Relaxed structures from a DFT study of one Rh atom on free-standing monolayer h-BN with a six-atom hole (one ring) whose 6 rim atoms each carry one H

They can include metastable forms and reference structures, such as a clean host or a free molecule. Learned potentials proposed many of the starting structures, and made any amorphous part.

A slab (B33H6N33Rh, net moment 3 μB), relaxed in r2SCAN+rVV10:
73
Lattice="14.9964 0 0 -7.4982 12.9873 0 0 0 14" pbc="T T F"
H 13.377 0.863 5.797
H 0.01 1.978 6.181
B 12.497 1.432 6.399
N 12.463 2.907 6.385
N -0.009 2.938 6.489
B -1.276 3.646 6.512
N 11.233 0.726 6.622
B 11.216 3.627 6.589
N -1.265 5.084 6.618
B 9.993 1.445 6.692
N 2.496 2.892 6.745
N 9.982 2.895 6.666
B 1.245 3.619 6.674
B 8.736 3.614 6.749
N 11.232 5.065 6.668
B -2.514 5.792 6.68
B -0.014 5.787 6.721
B 3.726 12.274 6.729
N 6.242 0.73 6.842
N 8.739 0.729 6.78
H 1.477 0.874 6.793
B 7.493 1.45 6.807
B 2.518 1.464 6.794
B 4.997 1.453 6.84
N 4.991 2.895 6.826
N 7.488 2.894 6.799
B 3.746 3.619 6.801
B 6.242 3.615 6.822
N 1.237 5.057 6.76
N 3.738 5.058 6.825
N 6.238 5.057 6.834
N 8.736 5.057 6.778
B 2.487 5.779 6.817
B 4.988 5.779 6.845
B 7.487 5.776 6.827
B 9.984 5.781 6.758
N -2.512 7.228 6.77
N -0.011 7.226 6.79
N 2.486 7.219 6.845
N 9.986 7.221 6.821
B -3.76 7.944 6.824
B -1.261 7.947 6.8
B 1.238 7.945 6.831
N -1.26 9.387 6.844
N 1.237 9.385 6.845
B -0.011 10.109 6.843
B 2.486 10.108 6.835
N 2.478 11.549 6.795
N 4.934 11.524 6.788
N -0.012 11.551 6.84
H 5.798 12.037 6.755
B 1.237 12.273 6.803
N 3.741 0.736 6.855
N 4.986 7.218 6.865
N 7.486 7.218 6.864
B 3.735 7.942 6.861
B 6.236 7.936 6.877
B 8.737 7.936 6.87
N -3.756 9.381 6.878
N 3.734 9.38 6.856
N 6.241 9.38 6.894
N 8.733 9.379 6.921
B -5.004 10.103 6.919
B -2.508 10.108 6.868
B 4.982 10.109 6.85
B 7.486 10.073 6.935
N -4.955 11.52 6.945
N -2.502 11.551 6.878
B -3.752 12.269 6.895
B -1.256 12.273 6.852
H 7.485 11.267 6.987
H -5.825 12.021 6.961
Rh 13.458 2.243 8.203

A slab (B33H6N33Rh, net moment 3 μB), relaxed in r2SCAN+rVV10:
73
Lattice="14.9964 0 0 -7.4982 12.9873 0 0 0 14" pbc="T T F"
H 5.829 12.014 5.869
N 4.97 11.524 6.068
N 8.75 0.728 6.245
N 11.245 0.752 6.178
H 13.501 0.868 6.191
B 9.993 1.458 6.206
B 12.468 1.474 6.181
H 0.002 1.95 6.199
N 7.503 2.891 6.241
N 9.998 2.898 6.202
N 12.495 2.898 6.183
N 0.005 2.955 6.205
B -1.246 3.624 6.198
B 1.256 3.62 6.23
B 8.75 3.615 6.224
B 11.245 3.621 6.195
N -1.247 5.065 6.212
N 1.258 5.061 6.236
N 8.753 5.054 6.232
N 11.251 5.059 6.211
B -2.495 5.781 6.218
B 0.006 5.779 6.228
B 7.505 5.771 6.247
B 10.003 5.776 6.229
N -2.493 7.22 6.238
N 0.005 7.22 6.239
B -1.243 7.941 6.244
B 1.254 7.939 6.247
N 1.25 9.38 6.247
N 3.759 0.731 6.285
N 6.256 0.727 6.271
H 1.5 0.866 6.273
B 5.012 1.45 6.272
B 7.504 1.448 6.252
B 2.535 1.464 6.27
N 2.512 2.889 6.252
N 5.007 2.891 6.262
B 3.761 3.615 6.256
B 6.256 3.612 6.251
N 3.757 5.054 6.256
N 6.255 5.052 6.251
B 2.506 5.777 6.25
B 5.005 5.774 6.259
N 2.503 7.216 6.258
N 5.005 7.213 6.269
N 7.508 7.21 6.261
N 10.006 7.215 6.25
B -3.74 7.938 6.255
B 3.752 7.935 6.272
B 6.258 7.926 6.268
B 8.757 7.93 6.27
N -3.736 9.375 6.28
N -1.243 9.382 6.259
N 3.743 9.369 6.276
N 6.272 9.363 6.279
N 8.756 9.373 6.304
B -4.983 10.097 6.305
B -2.491 10.103 6.275
B 0.004 10.104 6.258
B 2.498 10.099 6.26
B 5.01 10.092 6.328
B 7.508 10.061 6.327
N -4.937 11.514 6.322
N -2.485 11.547 6.283
N 0.004 11.547 6.27
N 2.491 11.544 6.268
H -5.808 12.015 6.335
B -3.735 12.266 6.298
B -1.241 12.269 6.274
B 1.251 12.269 6.265
B 3.749 12.286 6.278
H 7.496 11.258 6.397
Rh 4.62 11.377 8.131

A slab (B33H6N33Rh, net moment 3 μB), relaxed in r2SCAN+rVV10:
73
Lattice="14.9964 0 0 -7.4982 12.9873 0 0 0 14" pbc="T T F"
H -5.609 11.882 6.072
H 7.225 12.06 6.052
N -4.89 11.475 6.688
N 8.754 9.371 7.033
B -4.974 10.054 6.953
B -3.719 12.255 6.988
N 3.747 0.72 7.075
H 1.477 0.857 7.192
B 5.001 1.448 7.203
B 2.531 1.462 7.177
N 4.992 2.889 7.249
N 7.493 7.225 7.239
N 9.995 7.212 7.242
B 8.745 7.935 7.165
N -3.737 9.362 7.182
B 7.523 10.147 7.223
N -2.495 11.541 7.223
N 6.241 0.725 7.293
N 2.497 2.881 7.274
N 7.486 2.893 7.349
B 3.748 3.618 7.272
B 6.242 3.617 7.297
N 3.746 5.058 7.315
N 6.241 5.059 7.295
N 8.737 5.057 7.328
B 4.996 5.788 7.309
B 7.49 5.784 7.286
B 9.989 5.774 7.331
N 5 7.232 7.332
B -3.749 7.924 7.277
B 6.252 7.966 7.288
N 6.264 9.416 7.319
B -2.495 10.093 7.253
B -1.253 12.267 7.328
B 7.488 1.45 7.375
H -0.031 1.937 7.42
N -0.014 2.944 7.447
B 1.236 3.61 7.372
B 8.734 3.617 7.387
N 1.246 5.053 7.399
N 11.235 5.055 7.419
B -2.508 5.773 7.432
B -0.007 5.772 7.438
B 2.493 5.777 7.37
N -2.503 7.212 7.383
N -0.005 7.215 7.434
N 2.494 7.217 7.406
B -1.254 7.934 7.4
B 1.244 7.938 7.438
B 3.744 7.942 7.398
N -1.253 9.377 7.373
B -0.006 10.101 7.433
N -0.014 11.546 7.437
Rh 7.951 12.095 7.428
N 8.728 0.728 7.478
B 9.974 1.453 7.537
N 9.979 2.895 7.482
B -1.265 3.615 7.515
B 11.228 3.616 7.497
N -1.261 5.057 7.475
N 1.24 9.38 7.471
N 3.739 9.377 7.466
B 2.491 10.103 7.507
B 4.991 10.107 7.462
H 5.797 12.011 7.497
B 1.232 12.269 7.501
N 12.474 2.893 7.593
N 2.471 11.547 7.566
N 4.914 11.515 7.594
B 3.72 12.268 7.619
N 11.221 0.736 7.652
B 12.442 1.471 7.738
H 13.466 0.882 7.948

A slab (B33H6N33Rh, net moment 3 μB), relaxed in r2SCAN+rVV10:
73
Lattice="14.9964 0 0 -7.4982 12.9873 0 0 0 14" pbc="T T F"
H 14.051 0.242 6.051
H -0.017 2.199 6.066
N -0.013 3.029 6.678
B -1.285 3.667 6.939
N 12.485 2.909 7.018
B 1.248 3.652 6.98
N 2.489 2.899 7.073
B 11.237 3.62 7.148
H 1.472 0.866 7.213
B 2.523 1.476 7.186
B 12.541 1.456 7.213
N 4.99 2.892 7.242
N 9.996 2.89 7.223
B 3.747 3.62 7.195
N -1.267 5.084 7.166
N 1.241 5.07 7.211
N 11.235 5.064 7.223
B -0.013 5.794 7.238
N 3.735 0.736 7.28
N 6.245 0.729 7.311
N 8.755 0.728 7.32
N 11.278 0.731 7.308
B 7.503 1.446 7.299
B 10.017 1.445 7.274
B 4.999 1.45 7.27
N 7.494 2.889 7.282
B 6.245 3.611 7.285
B 8.746 3.609 7.27
N 3.74 5.056 7.28
N 6.24 5.051 7.333
N 8.74 5.052 7.31
B -2.518 5.793 7.26
B 2.491 5.783 7.314
B 9.987 5.777 7.314
Rh 14.441 0.853 7.427
B 4.991 5.774 7.36
B 7.491 5.769 7.371
N -2.512 7.227 7.369
N -0.012 7.227 7.358
N 2.486 7.216 7.421
N 9.987 7.216 7.406
B -3.761 7.942 7.422
B -1.262 7.949 7.388
B 1.238 7.946 7.419
N -1.261 9.389 7.425
B -2.511 10.109 7.435
B -0.01 10.11 7.429
N -2.507 11.554 7.4
N -0.009 11.553 7.399
H -5.844 12.006 7.432
B -3.761 12.267 7.379
B -1.257 12.272 7.367
B 1.244 12.272 7.388
N 4.987 7.209 7.462
N 7.488 7.208 7.467
B 3.735 7.933 7.486
B 6.237 7.925 7.523
B 8.738 7.929 7.486
N -3.757 9.38 7.472
N 1.237 9.386 7.458
B -5.007 10.098 7.516
B 2.489 10.107 7.494
N -4.964 11.517 7.456
N 2.484 11.551 7.455
H 5.795 12.016 7.486
B 3.742 12.27 7.45
N 3.729 9.367 7.552
N 6.24 9.363 7.641
N 8.734 9.37 7.589
B 4.978 10.089 7.607
N 4.924 11.5 7.582
B 7.487 10.052 7.733
H 7.488 11.233 7.949

A slab (B33H6N33Rh, net moment 3 μB), relaxed in r2SCAN+rVV10:
73
Lattice="14.9964 0 0 -7.4982 12.9873 0 0 0 14" pbc="T T F"
H 0.069 2.145 5.665
N 0.016 2.969 6.267
B -1.251 3.621 6.491
B 1.275 3.642 6.524
N 2.494 2.895 6.632
N 12.5 2.877 6.558
B 11.238 3.603 6.646
H 13.539 0.849 6.707
B 7.479 1.433 6.746
B 9.987 1.435 6.729
B 12.469 1.458 6.677
N 4.987 2.879 6.722
N 7.49 2.876 6.728
N 9.995 2.876 6.689
B 3.744 3.605 6.67
B 6.237 3.595 6.729
B 8.738 3.596 6.717
N -1.254 5.047 6.669
N 6.242 5.039 6.742
N 8.743 5.037 6.739
N 11.243 5.04 6.697
N 1.25 5.068 6.669
N 3.745 5.05 6.692
B -2.505 5.767 6.731
B -0.003 5.778 6.7
B 2.501 5.778 6.729
B 4.993 5.763 6.749
N 3.699 0.725 6.837
N 6.225 0.716 6.766
N 8.739 0.716 6.758
N 11.255 0.72 6.757
B 4.961 1.434 6.762
B 7.491 5.756 6.77
B 9.991 5.76 6.75
N -2.505 7.204 6.802
N -0.007 7.214 6.779
N 2.494 7.214 6.8
N 4.992 7.203 6.814
N 7.492 7.197 6.829
N 9.993 7.198 6.811
B -3.755 7.926 6.832
B -1.258 7.934 6.811
B 1.243 7.935 6.811
B 3.743 7.928 6.834
B 8.742 7.915 6.85
N -1.258 9.374 6.841
N 1.241 9.376 6.841
B -0.01 10.097 6.837
N -4.959 11.503 6.832
N -0.009 11.54 6.823
N 2.488 11.54 6.835
H -5.82 12.042 6.793
B -1.263 12.261 6.816
B 1.239 12.259 6.804
B 3.743 12.25 6.838
B 2.433 1.462 6.945
B 6.242 7.916 6.859
N -3.754 9.363 6.868
N 3.738 9.366 6.876
N 6.245 9.358 6.932
N 8.736 9.357 6.907
B -5.005 10.09 6.875
B -2.51 10.098 6.855
B 2.491 10.094 6.855
B 4.987 10.082 6.915
N -2.506 11.54 6.852
N 4.943 11.501 6.909
H 5.823 11.988 6.921
B -3.763 12.264 6.851
B 7.492 10.049 6.983
H 7.498 11.245 7.098
Rh 0.491 0.959 7.394
H 1.773 1.071 8.335

A slab (B33H6N33Rh, net moment 3 μB), relaxed in r2SCAN+rVV10:
73
Lattice="14.9964 0 0 -7.4982 12.9873 0 0 0 14" pbc="T T F"
H 1.523 0.898 6.045
B 2.544 1.489 6.265
N 3.758 0.75 6.412
N 2.517 2.914 6.36
N 0.007 2.985 6.413
B 1.257 3.643 6.395
B 5.007 1.467 6.521
H -0.005 1.972 6.501
N 5.006 2.909 6.541
B 3.76 3.635 6.485
N 1.257 5.085 6.459
B -0.004 5.79 6.519
B 2.502 5.797 6.528
N -4.951 11.539 6.542
N -2.497 11.562 6.537
B -3.744 12.286 6.486
Rh 13.986 0.064 6.584
N 6.249 0.741 6.605
B -1.25 3.622 6.555
B 6.254 3.626 6.641
N -1.256 5.072 6.557
N 3.755 5.076 6.551
B -2.501 5.785 6.625
N -2.505 7.23 6.615
N -0.005 7.234 6.559
N 2.498 7.238 6.598
B -3.751 7.951 6.646
B -1.256 7.952 6.588
B 1.243 7.953 6.601
N -3.755 9.392 6.61
N -1.257 9.396 6.591
B -4.999 10.123 6.627
B -2.505 10.119 6.577
B -0.01 10.117 6.63
N -0.01 11.56 6.648
H -5.814 12.056 6.563
B -1.254 12.285 6.591
B 7.495 1.461 6.7
N 7.5 2.904 6.703
N 12.511 2.865 6.701
B 8.753 3.62 6.744
B 11.262 3.601 6.738
N 6.251 5.069 6.681
N 8.75 5.064 6.732
N 11.252 5.053 6.692
B 5 5.789 6.655
B 7.501 5.785 6.73
B 10.004 5.778 6.714
N 4.996 7.232 6.738
N 9.996 7.226 6.702
B 3.742 7.95 6.706
B 8.749 7.944 6.743
N 1.24 9.395 6.663
N 8.735 9.396 6.73
N 8.737 0.737 6.793
B 12.515 1.41 6.798
N 10 2.897 6.791
N 7.495 7.231 6.773
B 6.243 7.944 6.822
N 3.735 9.389 6.811
B 2.48 10.113 6.784
B 7.489 10.076 6.829
H 7.492 11.291 6.804
B 1.229 12.283 6.758
B 9.988 1.458 6.867
N 6.239 9.394 6.944
N 2.469 11.554 6.855
N 11.228 0.732 6.997
B 4.966 10.093 7.039
B 3.687 12.279 7.08
N 4.876 11.496 7.34
H 14.325 0.714 7.955
H 5.593 11.916 7.95
